Relaxed point defects in LuPaO4 (Pmmn)

Each is one defect in a periodic cell, named by the atoms that it adds and removes. Nearby atoms may have rearranged, and its site needn't be the most stable one. Unless it was free, the lattice is the bulk crystal's, which may come from another functional.

One interstitial He atom (HeLu8O32Pa8), relaxed in r2SCAN with the lattice free:
49
Lattice="5.3296 0 7.4536 -5.3296 7.646 0 -10.6592 15.2919 14.9071" pbc="T T T"
Pa -1.347 2.865 2.695
O -2.668 4.786 2.831
O -5.367 8.603 2.819
O 0.006 2.869 4.597
O -2.7 6.704 4.597
Pa -4.012 8.609 4.718
O -0.005 4.786 6.453
O -5.328 8.611 6.452
O -2.695 8.608 6.452
O -8.018 12.432 6.453
Lu -1.347 6.696 6.551
Lu -6.676 10.522 6.551
Lu 1.294 4.786 8.312
Lu -4.012 8.609 8.315
O 2.66 2.853 8.418
O -2.661 6.695 8.411
O -0.033 6.695 8.411
O -5.363 10.524 8.411
Pa -1.347 6.696 10.148
Pa -6.676 10.522 10.148
O -2.656 8.603 10.273
O -7.983 12.432 10.267
O -5.37 12.432 10.267
O -10.697 16.261 10.273
O 0.006 6.7 12.051
O -5.323 10.518 12.051
O -2.7 10.515 12.05
O -8.03 14.346 12.051
Pa -4.009 12.432 12.173
Pa -9.341 16.255 12.172
O -5.313 12.432 13.896
O -10.658 16.253 13.906
O -8.025 16.257 13.906
O -13.369 20.078 13.896
Lu -6.676 14.369 13.995
Lu -12.006 18.141 13.995
Lu -3.987 12.432 15.765
Lu -9.341 16.255 15.769
He -12.006 20.078 15.765
O -2.661 10.524 15.865
O -8 14.365 15.871
O -5.353 14.365 15.871
O -10.683 18.145 15.871
Pa -6.676 14.353 17.602
O -7.986 16.261 17.726
O -10.685 20.078 17.738
O -5.324 14.35 19.504
O -8.03 18.164 19.505
Pa -9.344 20.078 19.626
